Relaxed structures from a DFT study of the step Cl* + H* → HCl(g) (with both atoms from the first of two neighbouring top atoms that aren't dimerised (SiH-Cl and GeH-H); each site atom also has an outer H) on otherwise H-covered Si(001)-2×1

They can include metastable forms, forms that only their symmetry keeps from distorting, and reference structures, such as a clean host or a free molecule. Many lattices were held, and may come from another functional. Learned potentials proposed many of the starting structures, and made any amorphous part.

A slab (1 Cl, 1 Ge, 49 H and 111 Si atoms), relaxed in r2SCAN+rVV10 with the first 64 atoms held:
162
Lattice="15.3748 0 0 0 15.3748 0 0 0 21" pbc="T T F"
H 1.922 0.789 4.75
H 5.766 0.789 4.75
H 9.609 0.789 4.75
H 13.453 0.789 4.75
H 1.922 3.055 4.75
H 5.766 3.055 4.75
H 9.609 3.055 4.75
H 13.453 3.055 4.75
H 1.922 4.633 4.75
H 5.766 4.633 4.75
H 9.609 4.633 4.75
H 13.453 4.633 4.75
H 1.922 6.899 4.75
H 5.766 6.899 4.75
H 9.609 6.899 4.75
H 13.453 6.899 4.75
H 1.922 8.476 4.75
H 5.766 8.476 4.75
H 9.609 8.476 4.75
H 13.453 8.476 4.75
H 1.922 10.742 4.75
H 5.766 10.742 4.75
H 9.609 10.742 4.75
H 13.453 10.742 4.75
H 1.922 12.32 4.75
H 5.766 12.32 4.75
H 9.609 12.32 4.75
H 13.453 12.32 4.75
H 1.922 14.586 4.75
H 5.766 14.586 4.75
H 9.609 14.586 4.75
H 13.453 14.586 4.75
Si 1.922 1.922 5.718
Si 5.766 1.922 5.718
Si 9.609 1.922 5.718
Si 13.453 1.922 5.718
Si 1.922 5.766 5.718
Si 5.766 5.766 5.718
Si 9.609 5.766 5.718
Si 13.453 5.766 5.718
Si 1.922 9.609 5.718
Si 5.766 9.609 5.718
Si 9.609 9.609 5.718
Si 13.453 9.609 5.718
Si 1.922 13.453 5.718
Si 5.766 13.453 5.718
Si 9.609 13.453 5.718
Si 13.453 13.453 5.718
Si 0 1.922 7.077
Si 3.844 1.922 7.077
Si 7.687 1.922 7.077
Si 11.531 1.922 7.077
Si 0 5.766 7.077
Si 3.844 5.766 7.077
Si 7.687 5.766 7.077
Si 11.531 5.766 7.077
Si 0 9.609 7.077
Si 3.844 9.609 7.077
Si 7.687 9.609 7.077
Si 11.531 9.609 7.077
Si 0 13.453 7.077
Si 3.844 13.453 7.077
Si 7.687 13.453 7.077
Si 11.531 13.453 7.077
Si 3.877 0 8.433
Si 7.654 0 8.432
Si 11.564 0 8.432
Si 15.342 0 8.432
Si 3.87 3.839 8.423
Si 7.667 3.848 8.441
Si 11.55 3.848 8.441
Si 15.349 3.839 8.422
Si 3.876 7.687 8.432
Si 7.653 7.687 8.434
Si 11.566 7.687 8.434
Si 15.342 7.687 8.431
Si 3.87 11.535 8.423
Si 7.667 11.527 8.441
Si 11.551 11.527 8.441
Si 15.349 11.536 8.422
Si 1.922 0 9.703
Si 9.608 0 9.704
Si 1.921 3.841 9.701
Si 1.921 7.687 9.703
Si 9.61 7.687 9.707
Si 1.921 11.534 9.701
Si 5.758 3.828 9.849
Si 13.462 3.826 9.847
Si 9.607 3.878 9.753
Si 5.758 11.547 9.849
Si 9.607 11.497 9.753
Si 13.462 11.549 9.847
Si 5.766 0 9.875
Si 13.453 0 9.872
Si 5.764 7.687 9.873
Si 13.455 7.687 9.871
Si 1.922 1.921 11.016
Si 9.609 1.924 11.022
Si 1.921 5.762 11.013
Si 1.921 9.612 11.013
Si 1.922 13.453 11.016
Si 9.609 13.45 11.022
Si 9.615 5.824 11.089
Si 9.614 9.551 11.089
Si 5.75 5.736 11.24
Si 13.471 5.734 11.235
Si 5.75 9.639 11.241
Si 13.471 9.641 11.235
Si 5.765 1.923 11.273
Si 13.454 1.921 11.27
Si 5.765 13.452 11.273
Si 13.454 13.454 11.27
Si 0.11 1.922 12.509
Si 3.733 1.923 12.51
Si 7.798 1.922 12.514
Si 11.422 1.917 12.511
Si 7.753 5.742 12.522
Si 11.48 5.736 12.511
Si 0.107 5.76 12.499
Si 3.732 5.762 12.501
Si 0.107 9.615 12.499
Si 3.732 9.613 12.501
Si 7.753 9.632 12.523
Si 11.481 9.639 12.511
Si 0.11 13.453 12.509
Si 3.733 13.452 12.51
Si 7.798 13.452 12.514
Si 11.421 13.458 12.512
Si 0.718 0 13.726
Si 3.125 0 13.727
Si 8.405 0 13.732
Si 10.813 0 13.731
Si 0.717 3.844 13.725
Si 3.125 3.845 13.726
Si 8.408 3.835 13.749
Si 10.821 3.834 13.736
Si 0.713 7.687 13.709
Si 3.115 7.687 13.71
Si 0.717 11.53 13.725
Si 3.124 11.53 13.726
Si 8.408 11.539 13.749
Si 10.821 11.541 13.737
Si 7.361 7.687 13.784
Ge 11.667 7.687 13.862
H 5.887 7.687 14
H 13.088 7.687 14.455
H 10.69 7.688 15.035
H 0.184 0 15.12
H 3.659 0.001 15.12
H 7.871 -0.001 15.126
H 11.349 0 15.124
H 0.181 3.846 15.118
H 3.661 3.848 15.119
H 7.878 3.826 15.143
H 11.352 3.829 15.131
H 0.197 7.687 15.108
H 3.624 7.687 15.112
H 0.18 11.528 15.118
H 3.661 11.527 15.119
H 7.878 11.548 15.143
H 11.352 11.546 15.131
Cl 8.113 7.688 15.715

A slab (1 Cl, 1 Ge, 49 H and 111 Si atoms), relaxed in rev-vdW-DF2 with the first 64 atoms held:
162
Lattice="15.3748 0 0 0 15.3748 0 0 0 21" pbc="T T F"
H 1.922 0.789 4.75
H 5.766 0.789 4.75
H 9.609 0.789 4.75
H 13.453 0.789 4.75
H 1.922 3.055 4.75
H 5.766 3.055 4.75
H 9.609 3.055 4.75
H 13.453 3.055 4.75
H 1.922 4.633 4.75
H 5.766 4.633 4.75
H 9.609 4.633 4.75
H 13.453 4.633 4.75
H 1.922 6.899 4.75
H 5.766 6.899 4.75
H 9.609 6.899 4.75
H 13.453 6.899 4.75
H 1.922 8.476 4.75
H 5.766 8.476 4.75
H 9.609 8.476 4.75
H 13.453 8.476 4.75
H 1.922 10.742 4.75
H 5.766 10.742 4.75
H 9.609 10.742 4.75
H 13.453 10.742 4.75
H 1.922 12.32 4.75
H 5.766 12.32 4.75
H 9.609 12.32 4.75
H 13.453 12.32 4.75
H 1.922 14.586 4.75
H 5.766 14.586 4.75
H 9.609 14.586 4.75
H 13.453 14.586 4.75
Si 1.922 1.922 5.718
Si 5.766 1.922 5.718
Si 9.609 1.922 5.718
Si 13.453 1.922 5.718
Si 1.922 5.766 5.718
Si 5.766 5.766 5.718
Si 9.609 5.766 5.718
Si 13.453 5.766 5.718
Si 1.922 9.609 5.718
Si 5.766 9.609 5.718
Si 9.609 9.609 5.718
Si 13.453 9.609 5.718
Si 1.922 13.453 5.718
Si 5.766 13.453 5.718
Si 9.609 13.453 5.718
Si 13.453 13.453 5.718
Si 0 1.922 7.077
Si 3.844 1.922 7.077
Si 7.687 1.922 7.077
Si 11.531 1.922 7.077
Si 0 5.766 7.077
Si 3.844 5.766 7.077
Si 7.687 5.766 7.077
Si 11.531 5.766 7.077
Si 0 9.609 7.077
Si 3.844 9.609 7.077
Si 7.687 9.609 7.077
Si 11.531 9.609 7.077
Si 0 13.453 7.077
Si 3.844 13.453 7.077
Si 7.687 13.453 7.077
Si 11.531 13.453 7.077
Si 3.877 0 8.445
Si 7.653 0 8.444
Si 11.564 0 8.444
Si 15.342 0 8.444
Si 3.869 3.839 8.434
Si 15.349 3.839 8.433
Si 3.876 7.687 8.444
Si 7.652 7.687 8.446
Si 11.567 7.687 8.445
Si 15.342 7.687 8.443
Si 3.869 11.535 8.435
Si 15.349 11.536 8.433
Si 7.667 3.848 8.452
Si 11.55 3.848 8.453
Si 7.668 11.527 8.452
Si 11.55 11.527 8.453
Si 1.922 0 9.727
Si 9.608 0 9.726
Si 1.921 3.841 9.725
Si 1.921 7.687 9.727
Si 9.61 7.688 9.728
Si 1.921 11.534 9.725
Si 9.608 3.88 9.777
Si 9.608 11.495 9.777
Si 5.766 0 9.895
Si 13.453 0 9.894
Si 5.757 3.826 9.868
Si 13.462 3.826 9.867
Si 5.764 7.687 9.894
Si 13.456 7.687 9.893
Si 5.757 11.548 9.868
Si 13.462 11.549 9.866
Si 1.921 5.763 11.047
Si 1.921 9.612 11.047
Si 1.921 1.921 11.051
Si 9.609 1.924 11.055
Si 9.616 5.825 11.123
Si 9.616 9.55 11.123
Si 1.922 13.453 11.051
Si 9.609 13.45 11.055
Si 5.765 1.923 11.302
Si 13.454 1.921 11.299
Si 5.75 5.734 11.268
Si 13.47 5.733 11.265
Si 5.751 9.64 11.269
Si 13.47 9.642 11.264
Si 5.765 13.452 11.302
Si 13.454 13.453 11.3
Si 0.104 5.76 12.541
Si 3.736 5.762 12.543
Si 0.104 9.615 12.541
Si 3.736 9.613 12.543
Si 0.107 1.922 12.552
Si 3.736 1.923 12.552
Si 7.795 1.922 12.555
Si 11.424 1.917 12.552
Si 7.75 5.74 12.562
Si 11.483 5.737 12.557
Si 7.751 9.635 12.563
Si 11.483 9.638 12.556
Si 0.107 13.452 12.552
Si 3.736 13.452 12.553
Si 7.795 13.453 12.555
Si 11.424 13.458 12.552
Si 0.713 0 13.781
Si 3.13 0 13.781
Si 8.401 0 13.786
Si 10.818 0 13.785
Si 0.712 3.846 13.78
Si 3.129 3.846 13.781
Si 8.403 3.834 13.804
Si 10.825 3.833 13.791
Si 0.708 7.687 13.762
Si 3.119 7.687 13.764
Si 7.349 7.687 13.829
Si 0.713 11.529 13.78
Si 3.129 11.529 13.781
Si 8.403 11.541 13.803
Si 10.825 11.542 13.791
Ge 11.67 7.687 13.93
H 5.862 7.687 14.047
H 13.1 7.687 14.533
H 10.675 7.688 15.104
H 0.167 -0.001 15.184
H 3.676 0.001 15.184
H 7.854 -0.001 15.188
H 11.366 0.001 15.187
H 0.163 3.848 15.182
H 3.678 3.849 15.182
H 7.86 3.825 15.206
H 11.368 3.825 15.194
H 0.183 7.687 15.171
H 3.634 7.687 15.178
H 0.163 11.526 15.182
H 3.678 11.526 15.183
H 7.86 11.55 15.206
H 11.368 11.55 15.194
Cl 8.1 7.686 15.78

A slab (1 Cl, 1 Ge, 49 H and 111 Si atoms), relaxed in PBEsol with the first 64 atoms held:
162
Lattice="15.3748 0 0 0 15.3748 0 0 0 21" pbc="T T F"
H 1.922 0.789 4.75
H 5.766 0.789 4.75
H 9.609 0.789 4.75
H 13.453 0.789 4.75
H 1.922 3.055 4.75
H 5.766 3.055 4.75
H 9.609 3.055 4.75
H 13.453 3.055 4.75
H 1.922 4.633 4.75
H 5.766 4.633 4.75
H 9.609 4.633 4.75
H 13.453 4.633 4.75
H 1.922 6.899 4.75
H 5.766 6.899 4.75
H 9.609 6.899 4.75
H 13.453 6.899 4.75
H 1.922 8.476 4.75
H 5.766 8.476 4.75
H 9.609 8.476 4.75
H 13.453 8.476 4.75
H 1.922 10.742 4.75
H 5.766 10.742 4.75
H 9.609 10.742 4.75
H 13.453 10.742 4.75
H 1.922 12.32 4.75
H 5.766 12.32 4.75
H 9.609 12.32 4.75
H 13.453 12.32 4.75
H 1.922 14.586 4.75
H 5.766 14.586 4.75
H 9.609 14.586 4.75
H 13.453 14.586 4.75
Si 1.922 1.922 5.718
Si 5.766 1.922 5.718
Si 9.609 1.922 5.718
Si 13.453 1.922 5.718
Si 1.922 5.766 5.718
Si 5.766 5.766 5.718
Si 9.609 5.766 5.718
Si 13.453 5.766 5.718
Si 1.922 9.609 5.718
Si 5.766 9.609 5.718
Si 9.609 9.609 5.718
Si 13.453 9.609 5.718
Si 1.922 13.453 5.718
Si 5.766 13.453 5.718
Si 9.609 13.453 5.718
Si 13.453 13.453 5.718
Si 0 1.922 7.077
Si 3.844 1.922 7.077
Si 7.687 1.922 7.077
Si 11.531 1.922 7.077
Si 0 5.766 7.077
Si 3.844 5.766 7.077
Si 7.687 5.766 7.077
Si 11.531 5.766 7.077
Si 0 9.609 7.077
Si 3.844 9.609 7.077
Si 7.687 9.609 7.077
Si 11.531 9.609 7.077
Si 0 13.453 7.077
Si 3.844 13.453 7.077
Si 7.687 13.453 7.077
Si 11.531 13.453 7.077
Si 3.88 0 8.433
Si 7.652 0 8.432
Si 11.566 0 8.432
Si 15.34 0 8.432
Si 3.871 3.84 8.423
Si 7.666 3.848 8.441
Si 11.551 3.848 8.442
Si 15.347 3.839 8.422
Si 3.878 7.687 8.432
Si 7.65 7.687 8.434
Si 11.569 7.687 8.433
Si 15.34 7.687 8.432
Si 3.871 11.535 8.423
Si 7.667 11.527 8.441
Si 11.552 11.527 8.442
Si 15.348 11.536 8.422
Si 1.922 0 9.702
Si 9.608 0 9.701
Si 1.921 3.842 9.701
Si 1.922 7.687 9.703
Si 9.61 7.687 9.702
Si 1.922 11.533 9.702
Si 5.757 3.827 9.849
Si 13.462 3.826 9.848
Si 9.608 3.881 9.755
Si 5.758 11.547 9.849
Si 9.608 11.494 9.755
Si 13.462 11.549 9.848
Si 5.766 0 9.876
Si 13.453 0 9.874
Si 5.764 7.687 9.875
Si 13.456 7.687 9.875
Si 1.922 1.921 11.018
Si 9.609 1.924 11.022
Si 1.921 5.764 11.017
Si 1.922 9.611 11.017
Si 1.922 13.453 11.018
Si 9.609 13.451 11.022
Si 9.616 5.826 11.091
Si 9.616 9.549 11.091
Si 5.75 5.736 11.241
Si 13.47 5.734 11.237
Si 5.751 9.638 11.241
Si 13.47 9.641 11.236
Si 5.765 1.923 11.272
Si 13.454 1.921 11.269
Si 5.765 13.452 11.272
Si 13.454 13.453 11.269
Si 0.109 1.922 12.508
Si 3.734 1.922 12.509
Si 7.797 1.922 12.511
Si 11.423 1.916 12.509
Si 7.752 5.742 12.52
Si 11.482 5.741 12.515
Si 0.105 5.76 12.5
Si 3.735 5.762 12.503
Si 0.106 9.615 12.5
Si 3.736 9.613 12.503
Si 7.752 9.633 12.521
Si 11.482 9.634 12.515
Si 0.11 13.453 12.508
Si 3.734 13.452 12.509
Si 7.797 13.453 12.511
Si 11.423 13.458 12.509
Si 0.722 0 13.722
Si 3.122 0 13.723
Si 8.41 0 13.727
Si 10.809 0 13.726
Si 0.721 3.844 13.722
Si 3.121 3.845 13.722
Si 8.413 3.834 13.742
Si 10.817 3.833 13.729
Si 0.714 7.687 13.707
Si 3.116 7.687 13.711
Si 0.721 11.531 13.722
Si 3.121 11.53 13.723
Si 8.413 11.541 13.742
Si 10.817 11.542 13.729
Si 7.346 7.687 13.779
Ge 11.663 7.687 13.876
H 5.85 7.687 13.991
H 13.09 7.687 14.475
H 10.655 7.688 15.035
H 0.188 0 15.131
H 3.655 0.001 15.131
H 7.875 -0.001 15.135
H 11.345 0.001 15.134
H 0.185 3.845 15.129
H 3.656 3.846 15.13
H 11.345 3.825 15.139
H 0.187 7.687 15.119
H 3.629 7.688 15.127
H 0.185 11.529 15.129
H 3.656 11.53 15.131
H 11.345 11.55 15.14
H 7.884 3.825 15.151
H 7.884 11.55 15.151
Cl 8.104 7.686 15.715

A slab (1 Ge, 48 H and 111 Si atoms), relaxed in r2SCAN+rVV10 with the first 64 atoms held:
160
Lattice="15.3748 0 0 0 15.3748 0 0 0 20" pbc="T T F"
H 1.922 0.789 4.75
H 5.766 0.789 4.75
H 9.609 0.789 4.75
H 13.453 0.789 4.75
H 1.922 3.055 4.75
H 5.766 3.055 4.75
H 9.609 3.055 4.75
H 13.453 3.055 4.75
H 1.922 4.633 4.75
H 5.766 4.633 4.75
H 9.609 4.633 4.75
H 13.453 4.633 4.75
H 1.922 6.899 4.75
H 5.766 6.899 4.75
H 9.609 6.899 4.75
H 13.453 6.899 4.75
H 1.922 8.476 4.75
H 5.766 8.476 4.75
H 9.609 8.476 4.75
H 13.453 8.476 4.75
H 1.922 10.742 4.75
H 5.766 10.742 4.75
H 9.609 10.742 4.75
H 13.453 10.742 4.75
H 1.922 12.32 4.75
H 5.766 12.32 4.75
H 9.609 12.32 4.75
H 13.453 12.32 4.75
H 1.922 14.586 4.75
H 5.766 14.586 4.75
H 9.609 14.586 4.75
H 13.453 14.586 4.75
Si 1.922 1.922 5.718
Si 5.766 1.922 5.718
Si 9.609 1.922 5.718
Si 13.453 1.922 5.718
Si 1.922 5.766 5.718
Si 5.766 5.766 5.718
Si 9.609 5.766 5.718
Si 13.453 5.766 5.718
Si 1.922 9.609 5.718
Si 5.766 9.609 5.718
Si 9.609 9.609 5.718
Si 13.453 9.609 5.718
Si 1.922 13.453 5.718
Si 5.766 13.453 5.718
Si 9.609 13.453 5.718
Si 13.453 13.453 5.718
Si 0 1.922 7.077
Si 3.844 1.922 7.077
Si 7.687 1.922 7.077
Si 11.531 1.922 7.077
Si 0 5.766 7.077
Si 3.844 5.766 7.077
Si 7.687 5.766 7.077
Si 11.531 5.766 7.077
Si 0 9.609 7.077
Si 3.844 9.609 7.077
Si 7.687 9.609 7.077
Si 11.531 9.609 7.077
Si 0 13.453 7.077
Si 3.844 13.453 7.077
Si 7.687 13.453 7.077
Si 11.531 13.453 7.077
Si 3.876 0 8.432
Si 7.653 0 8.431
Si 11.562 0 8.432
Si 15.341 0 8.433
Si 3.878 3.844 8.432
Si 7.656 3.844 8.434
Si 11.558 3.845 8.434
Si 15.346 3.842 8.429
Si 3.878 7.687 8.432
Si 7.653 7.687 8.433
Si 11.564 7.687 8.429
Si 15.344 7.687 8.433
Si 3.878 11.531 8.432
Si 7.656 11.531 8.434
Si 11.559 11.53 8.434
Si 15.346 11.532 8.429
Si 1.922 0 9.704
Si 9.607 0 9.703
Si 1.923 3.843 9.704
Si 9.607 3.853 9.716
Si 1.924 7.687 9.704
Si 9.614 7.687 9.701
Si 1.923 11.532 9.704
Si 9.607 11.522 9.716
Si 5.764 0 9.872
Si 13.451 0 9.873
Si 5.766 3.844 9.873
Si 13.455 3.834 9.863
Si 5.765 7.687 9.875
Si 13.45 7.687 9.87
Si 5.766 11.53 9.873
Si 13.455 11.54 9.863
Si 1.921 1.922 11.018
Si 9.603 1.922 11.018
Si 1.925 5.765 11.017
Si 9.589 5.784 11.031
Si 1.925 9.61 11.017
Si 9.589 9.591 11.031
Si 1.921 13.453 11.018
Si 9.604 13.452 11.018
Si 5.765 1.922 11.271
Si 13.451 1.92 11.275
Si 5.776 5.764 11.273
Si 13.466 5.757 11.258
Si 5.776 9.611 11.273
Si 13.466 9.618 11.258
Si 5.765 13.453 11.271
Si 13.451 13.454 11.275
Si 0.109 1.921 12.511
Si 3.734 1.922 12.51
Si 7.794 1.927 12.513
Si 11.415 1.913 12.509
Si 11.425 5.696 12.482
Si 0.113 5.763 12.51
Si 3.74 5.765 12.508
Si 7.795 5.827 12.539
Si 7.795 9.548 12.539
Si 0.114 9.612 12.51
Si 3.74 9.61 12.508
Si 11.425 9.679 12.482
Si 7.794 13.448 12.512
Si 0.109 13.453 12.511
Si 3.734 13.453 12.51
Si 11.415 13.461 12.509
Si 0.718 0 13.73
Si 3.126 0 13.728
Si 8.398 0 13.728
Si 10.805 0 13.731
Si 0.72 3.842 13.73
Si 3.128 3.845 13.728
Si 10.789 3.817 13.739
Si 8.381 3.863 13.721
Si 0.719 7.687 13.726
Si 3.129 7.687 13.726
Ge 11.115 7.687 13.745
Si 0.72 11.533 13.73
Si 3.128 11.53 13.728
Si 8.38 11.511 13.721
Si 10.789 11.558 13.739
Si 7.87 7.687 14.029
H 9.499 7.688 14.394
H 0.183 -0.001 15.123
H 3.659 0 15.122
H 7.866 -0.001 15.123
H 11.345 0 15.123
H 0.184 3.845 15.122
H 3.661 3.844 15.122
H 7.863 3.844 15.121
H 11.342 3.841 15.125
H 0.181 7.687 15.118
H 3.659 7.688 15.121
H 0.184 11.529 15.122
H 3.661 11.531 15.122
H 7.862 11.53 15.121
H 11.342 11.534 15.125
H 11.745 7.688 15.152

A slab (1 Ge, 48 H and 111 Si atoms), relaxed in rev-vdW-DF2 with the first 64 atoms held:
160
Lattice="15.3748 0 0 0 15.3748 0 0 0 20" pbc="T T F"
H 1.922 0.789 4.75
H 5.766 0.789 4.75
H 9.609 0.789 4.75
H 13.453 0.789 4.75
H 1.922 3.055 4.75
H 5.766 3.055 4.75
H 9.609 3.055 4.75
H 13.453 3.055 4.75
H 1.922 4.633 4.75
H 5.766 4.633 4.75
H 9.609 4.633 4.75
H 13.453 4.633 4.75
H 1.922 6.899 4.75
H 5.766 6.899 4.75
H 9.609 6.899 4.75
H 13.453 6.899 4.75
H 1.922 8.476 4.75
H 5.766 8.476 4.75
H 9.609 8.476 4.75
H 13.453 8.476 4.75
H 1.922 10.742 4.75
H 5.766 10.742 4.75
H 9.609 10.742 4.75
H 13.453 10.742 4.75
H 1.922 12.32 4.75
H 5.766 12.32 4.75
H 9.609 12.32 4.75
H 13.453 12.32 4.75
H 1.922 14.586 4.75
H 5.766 14.586 4.75
H 9.609 14.586 4.75
H 13.453 14.586 4.75
Si 1.922 1.922 5.718
Si 5.766 1.922 5.718
Si 9.609 1.922 5.718
Si 13.453 1.922 5.718
Si 1.922 5.766 5.718
Si 5.766 5.766 5.718
Si 9.609 5.766 5.718
Si 13.453 5.766 5.718
Si 1.922 9.609 5.718
Si 5.766 9.609 5.718
Si 9.609 9.609 5.718
Si 13.453 9.609 5.718
Si 1.922 13.453 5.718
Si 5.766 13.453 5.718
Si 9.609 13.453 5.718
Si 13.453 13.453 5.718
Si 0 1.922 7.077
Si 3.844 1.922 7.077
Si 7.687 1.922 7.077
Si 11.531 1.922 7.077
Si 0 5.766 7.077
Si 3.844 5.766 7.077
Si 7.687 5.766 7.077
Si 11.531 5.766 7.077
Si 0 9.609 7.077
Si 3.844 9.609 7.077
Si 7.687 9.609 7.077
Si 11.531 9.609 7.077
Si 0 13.453 7.077
Si 3.844 13.453 7.077
Si 7.687 13.453 7.077
Si 11.531 13.453 7.077
Si 3.876 0 8.444
Si 7.652 0 8.443
Si 11.562 0 8.445
Si 15.341 0 8.445
Si 3.878 3.844 8.444
Si 7.656 3.844 8.446
Si 11.557 3.845 8.446
Si 15.346 3.842 8.441
Si 3.879 7.687 8.444
Si 7.652 7.687 8.445
Si 11.565 7.687 8.44
Si 15.344 7.687 8.445
Si 3.879 11.531 8.444
Si 7.656 11.53 8.446
Si 11.557 11.53 8.446
Si 15.346 11.532 8.441
Si 1.922 0 9.727
Si 9.606 0 9.726
Si 1.924 3.843 9.727
Si 9.606 3.854 9.741
Si 1.924 7.687 9.727
Si 9.614 7.687 9.722
Si 1.924 11.532 9.727
Si 9.606 11.521 9.741
Si 5.764 0 9.892
Si 13.451 0 9.894
Si 5.766 3.844 9.893
Si 13.455 3.833 9.882
Si 5.765 7.687 9.896
Si 13.45 7.687 9.89
Si 5.766 11.53 9.894
Si 13.455 11.542 9.882
Si 1.922 1.922 11.052
Si 9.602 1.922 11.052
Si 1.926 5.765 11.051
Si 9.587 5.787 11.066
Si 1.926 9.61 11.051
Si 9.587 9.588 11.066
Si 1.922 13.453 11.052
Si 9.602 13.453 11.052
Si 5.765 1.921 11.3
Si 13.451 1.921 11.305
Si 5.779 5.763 11.302
Si 13.468 5.755 11.284
Si 5.78 9.611 11.303
Si 13.468 9.619 11.284
Si 5.765 13.453 11.3
Si 13.451 13.454 11.305
Si 11.43 5.692 12.521
Si 3.744 5.765 12.547
Si 3.744 9.609 12.547
Si 11.429 9.683 12.521
Si 0.107 1.922 12.553
Si 3.737 1.922 12.551
Si 7.79 1.928 12.555
Si 11.417 1.913 12.55
Si 0.111 5.763 12.551
Si 7.791 5.836 12.585
Si 7.792 9.539 12.585
Si 0.111 9.612 12.551
Si 7.79 13.447 12.555
Si 0.107 13.453 12.553
Si 3.737 13.453 12.551
Si 11.417 13.462 12.55
Si 0.714 0 13.783
Si 3.13 0 13.782
Si 8.392 0 13.782
Si 10.808 0 13.785
Si 0.717 3.842 13.783
Si 3.134 3.846 13.78
Si 10.791 3.816 13.792
Si 8.374 3.867 13.772
Si 0.715 7.687 13.778
Si 3.135 7.687 13.778
Ge 11.133 7.687 13.804
Si 0.717 11.532 13.783
Si 3.134 11.529 13.78
Si 8.373 11.508 13.772
Si 10.791 11.559 13.792
Si 7.848 7.687 14.109
H 9.502 7.687 14.445
H 0.167 -0.001 15.185
H 3.676 0 15.185
H 7.849 -0.001 15.186
H 11.361 0 15.185
H 0.169 3.846 15.185
H 3.679 3.845 15.184
H 7.846 3.846 15.183
H 11.357 3.841 15.186
H 0.165 7.687 15.179
H 3.677 7.688 15.182
H 11.774 7.688 15.223
H 0.169 11.528 15.185
H 3.679 11.53 15.184
H 7.846 11.529 15.183
H 11.357 11.534 15.187

A slab (1 Ge, 48 H and 111 Si atoms), relaxed in PBEsol with the first 64 atoms held:
160
Lattice="15.3748 0 0 0 15.3748 0 0 0 20" pbc="T T F"
H 1.922 0.789 4.75
H 5.766 0.789 4.75
H 9.609 0.789 4.75
H 13.453 0.789 4.75
H 1.922 3.055 4.75
H 5.766 3.055 4.75
H 9.609 3.055 4.75
H 13.453 3.055 4.75
H 1.922 4.633 4.75
H 5.766 4.633 4.75
H 9.609 4.633 4.75
H 13.453 4.633 4.75
H 1.922 6.899 4.75
H 5.766 6.899 4.75
H 9.609 6.899 4.75
H 13.453 6.899 4.75
H 1.922 8.476 4.75
H 5.766 8.476 4.75
H 9.609 8.476 4.75
H 13.453 8.476 4.75
H 1.922 10.742 4.75
H 5.766 10.742 4.75
H 9.609 10.742 4.75
H 13.453 10.742 4.75
H 1.922 12.32 4.75
H 5.766 12.32 4.75
H 9.609 12.32 4.75
H 13.453 12.32 4.75
H 1.922 14.586 4.75
H 5.766 14.586 4.75
H 9.609 14.586 4.75
H 13.453 14.586 4.75
Si 1.922 1.922 5.718
Si 5.766 1.922 5.718
Si 9.609 1.922 5.718
Si 13.453 1.922 5.718
Si 1.922 5.766 5.718
Si 5.766 5.766 5.718
Si 9.609 5.766 5.718
Si 13.453 5.766 5.718
Si 1.922 9.609 5.718
Si 5.766 9.609 5.718
Si 9.609 9.609 5.718
Si 13.453 9.609 5.718
Si 1.922 13.453 5.718
Si 5.766 13.453 5.718
Si 9.609 13.453 5.718
Si 13.453 13.453 5.718
Si 0 1.922 7.077
Si 3.844 1.922 7.077
Si 7.687 1.922 7.077
Si 11.531 1.922 7.077
Si 0 5.766 7.077
Si 3.844 5.766 7.077
Si 7.687 5.766 7.077
Si 11.531 5.766 7.077
Si 0 9.609 7.077
Si 3.844 9.609 7.077
Si 7.687 9.609 7.077
Si 11.531 9.609 7.077
Si 0 13.453 7.077
Si 3.844 13.453 7.077
Si 7.687 13.453 7.077
Si 11.531 13.453 7.077
Si 3.878 0 8.432
Si 7.652 0 8.432
Si 11.566 0 8.432
Si 15.341 0 8.432
Si 3.878 3.843 8.432
Si 7.653 3.843 8.432
Si 11.565 3.844 8.433
Si 15.341 3.843 8.432
Si 3.879 7.687 8.433
Si 7.655 7.687 8.434
Si 11.566 7.687 8.433
Si 15.34 7.687 8.433
Si 3.878 11.531 8.432
Si 7.653 11.531 8.432
Si 11.565 11.531 8.433
Si 15.341 11.531 8.431
Si 1.922 0 9.703
Si 9.609 0 9.702
Si 1.922 3.844 9.703
Si 9.608 3.844 9.704
Si 1.922 7.687 9.703
Si 9.611 7.687 9.707
Si 1.922 11.531 9.703
Si 9.608 11.531 9.704
Si 5.766 0 9.873
Si 13.454 0 9.872
Si 5.765 3.843 9.872
Si 13.454 3.842 9.872
Si 5.767 7.687 9.874
Si 13.452 7.687 9.875
Si 5.765 11.532 9.872
Si 13.454 11.532 9.872
Si 1.922 1.922 11.019
Si 9.609 1.921 11.018
Si 1.923 5.765 11.019
Si 9.61 5.764 11.023
Si 1.923 9.609 11.019
Si 9.61 9.61 11.023
Si 1.922 13.453 11.019
Si 9.609 13.454 11.018
Si 5.766 1.922 11.271
Si 13.454 1.921 11.271
Si 5.766 5.763 11.271
Si 13.456 5.763 11.271
Si 5.766 9.611 11.271
Si 13.456 9.612 11.271
Si 5.766 13.453 11.271
Si 13.454 13.454 11.271
Si 0.109 1.922 12.509
Si 3.735 1.922 12.509
Si 7.796 1.921 12.508
Si 11.423 1.916 12.506
Si 11.427 5.744 12.507
Si 0.11 5.765 12.509
Si 3.736 5.765 12.509
Si 7.794 5.763 12.511
Si 0.11 9.61 12.509
Si 3.736 9.61 12.509
Si 7.794 9.612 12.511
Si 11.427 9.631 12.507
Si 0.109 13.453 12.509
Si 3.735 13.453 12.509
Si 7.796 13.453 12.508
Si 11.423 13.459 12.506
Si 0.722 0 13.724
Si 3.122 0 13.724
Si 8.409 0 13.724
Si 10.809 0 13.723
Si 0.722 3.843 13.724
Si 3.123 3.843 13.724
Si 8.411 3.841 13.725
Si 10.811 3.831 13.724
Si 0.723 7.687 13.723
Si 3.123 7.687 13.723
Si 8.377 7.687 13.731
Si 0.722 11.531 13.724
Si 3.123 11.531 13.724
Si 8.411 11.534 13.725
Si 10.811 11.544 13.724
Ge 10.817 7.687 13.763
H 0.189 -0.001 15.132
H 3.656 0 15.133
H 7.875 -0.001 15.132
H 11.344 0 15.131
H 0.189 3.843 15.133
H 3.656 3.844 15.133
H 7.878 3.838 15.134
H 11.346 3.833 15.133
H 0.19 7.687 15.132
H 3.656 7.688 15.132
H 7.834 7.687 15.136
H 0.189 11.531 15.133
H 3.656 11.532 15.133
H 7.878 11.536 15.134
H 11.346 11.543 15.133
H 11.364 7.688 15.209
